Relaxed surfaces of Sc6AsS5 (C2/m)

Miller indices refer to the conventional cell with roughly a = 6.4 Å, b = 11.2 Å, c = 6.5 Å, beta = 109.4°. A slab's termination, or an adsorbate's site, needn't be the most stable one. Unless it was free, the lattice is the bulk crystal's, which may come from another functional.

A (131) slab (4 As, 20 S and 24 Sc atoms), relaxed in r2SCAN:
48
Lattice="8.3126 0 0 -3.328 9.9711 0 0 0 22.8267" pbc="T T F"
As -0.015 8.313 7.177
S 3.327 6.634 7.34
S 8.284 0.01 7.372
S 4.975 1.683 7.396
S 1.66 3.324 7.353
S 6.627 4.971 7.375
Sc 7.476 2.496 7.626
Sc 2.472 0.827 7.674
Sc 4.136 4.165 7.691
Sc 0.827 5.821 7.654
Sc 5.803 7.482 7.653
Sc 2.475 9.129 7.658
Sc 3.317 6.644 10.011
Sc -0.02 8.303 10.02
Sc 4.94 1.656 10.095
Sc 1.687 3.342 10.067
Sc 6.626 5.026 10.071
S 0.82 5.821 10.141
S 5.807 7.48 10.135
S 2.476 9.141 10.141
Sc -3.315 9.933 10.066
S 2.478 0.827 10.172
As 7.471 2.492 10.155
S 4.154 4.157 10.157
S 8.307 0.002 12.686
S 4.976 1.663 12.692
S 1.651 3.321 12.686
S 6.63 4.986 12.669
As 3.312 6.651 12.672
Sc -2.469 7.487 12.731
S -0.007 8.316 12.655
Sc 2.491 0.84 12.807
Sc 7.467 2.498 12.816
Sc 4.158 4.117 12.756
Sc 0.784 5.8 12.759
Sc 2.458 9.181 12.76
Sc 6.647 4.978 15.135
Sc -0.005 0.013 15.169
Sc 4.98 1.661 15.174
Sc 1.644 3.322 15.173
Sc 3.307 6.647 15.201
Sc -0.002 8.316 15.153
S 5.809 7.46 15.43
S 7.457 2.509 15.487
S 4.157 4.172 15.451
S 0.81 5.819 15.473
S 2.5 9.133 15.455
As 2.486 0.83 15.65

A (10-1) slab (4 As, 20 S and 24 Sc atoms), relaxed in r2SCAN:
48
Lattice="7.4378 0 0 0 11.1455 0 0 0 22.8356" pbc="T T F"
As 1.858 5.573 7.19
S 1.845 1.838 7.394
S 5.58 1.85 7.357
S 5.569 5.573 7.373
S 1.845 9.308 7.394
S 5.58 9.295 7.357
Sc 3.716 0 7.628
Sc 7.426 0 7.717
Sc 3.718 3.714 7.662
Sc 7.427 3.72 7.66
Sc 3.718 7.432 7.662
Sc 7.427 7.425 7.66
Sc 1.85 5.573 10.042
Sc 5.581 5.573 10.027
Sc 1.823 1.878 10.096
Sc 5.608 1.881 10.083
S 3.712 3.714 10.143
S 7.437 3.729 10.139
S 3.712 7.432 10.143
S 7.437 7.416 10.139
Sc 1.823 9.268 10.096
Sc 5.608 9.265 10.083
As 3.718 0 10.154
S 7.432 0 10.189
S 1.857 5.573 12.646
S 1.851 1.843 12.697
S 5.576 1.859 12.693
Sc 0.028 3.695 12.739
As 5.57 5.573 12.682
Sc 0.028 7.45 12.739
S 1.851 9.302 12.697
S 5.576 9.287 12.693
Sc 0.001 0 12.793
Sc 3.707 0 12.808
Sc 3.68 3.692 12.753
Sc 3.68 7.453 12.753
Sc 1.862 5.573 15.118
Sc 1.862 1.853 15.176
Sc 5.571 1.859 15.173
Sc 5.573 5.573 15.207
Sc 1.862 9.293 15.176
Sc 5.571 9.287 15.173
S 0.006 3.735 15.442
S 0.006 7.41 15.442
S 3.719 0 15.462
S 3.709 3.723 15.479
S 3.709 7.423 15.479
As 7.431 0 15.645
